Relaxed crystal structures

PbSb2Te4 (R-3m), relaxed in rev-vdW-DF2:
{"group": "R-3m", "cell": {"a": 4.404, "c": 41.21}, "sites": [["Pb", "3a", 0, 0, 0], ["Sb", "6c", 0, 0, 0.4288], ["Te", "6c", 0, 0, 0.1359], ["Te", "6c", 0, 0, 0.2851]]}

ZnIn2Te4 (I-4), relaxed in rev-vdW-DF2:
{"group": "I-4", "cell": {"a": 6.179, "c": 12.377}, "sites": [["Zn", "2a", 0, 0, 0], ["In", "2b", 0, 0, 0.5], ["In", "2c", 0, 0.5, 0.25], ["Te", "8g", 0.2692, 0.2086, 0.1342]]}

CdGa2Te4 (I-4), relaxed in rev-vdW-DF2:
{"group": "I-4", "cell": {"a": 6.165, "c": 11.928}, "sites": [["Cd", "2a", 0, 0, 0], ["Ga", "2b", 0, 0, 0.5], ["Ga", "2c", 0, 0.5, 0.25], ["Te", "8g", 0.2799, 0.2459, 0.1399]]}

MgGa2Te4 (I-42m), relaxed in rev-vdW-DF2:
{"group": "I-42m", "cell": {"a": 6.017, "c": 12.427}, "sites": [["Mg", "2a", 0, 0, 0], ["Ga", "4d", 0, 0.5, 0.25], ["Te", "8i", 0.2776, 0.2776, 0.12]]}

HgAl2Te4 (I-4), relaxed in rev-vdW-DF2:
{"group": "I-4", "cell": {"a": 6.193, "c": 11.862}, "sites": [["Hg", "2a", 0, 0, 0], ["Al", "2b", 0, 0, 0.5], ["Al", "2c", 0, 0.5, 0.25], ["Te", "8g", 0.2792, 0.2504, 0.1403]]}

HgAl2Te4 (I-42m), relaxed in rev-vdW-DF2:
{"group": "I-42m", "cell": {"a": 6, "c": 12.537}, "sites": [["Hg", "2a", 0, 0, 0], ["Al", "4d", 0, 0.5, 0.25], ["Te", "8i", 0.2829, 0.2829, 0.1227]]}

BeIn2Te4 (I-4), relaxed in optB88-vdW:
{"group": "I-4", "cell": {"a": 6.07, "c": 12.298}, "sites": [["Be", "2a", 0, 0, 0], ["In", "2b", 0, 0, 0.5], ["In", "2c", 0, 0.5, 0.25], ["Te", "8g", 0.2524, 0.1936, 0.1268]]}

ZnIn2Te4 (I-4), relaxed in optB88-vdW:
{"group": "I-4", "cell": {"a": 6.217, "c": 12.465}, "sites": [["Zn", "2a", 0, 0, 0], ["In", "2b", 0, 0, 0.5], ["In", "2c", 0, 0.5, 0.25], ["Te", "8g", 0.2678, 0.2103, 0.1336]]}

BeIn2Te4 (I-4), relaxed in rev-vdW-DF2:
{"group": "I-4", "cell": {"a": 6.037, "c": 12.213}, "sites": [["Be", "2a", 0, 0, 0], ["In", "2b", 0, 0, 0.5], ["In", "2c", 0, 0.5, 0.25], ["Te", "8g", 0.2537, 0.1927, 0.1274]]}
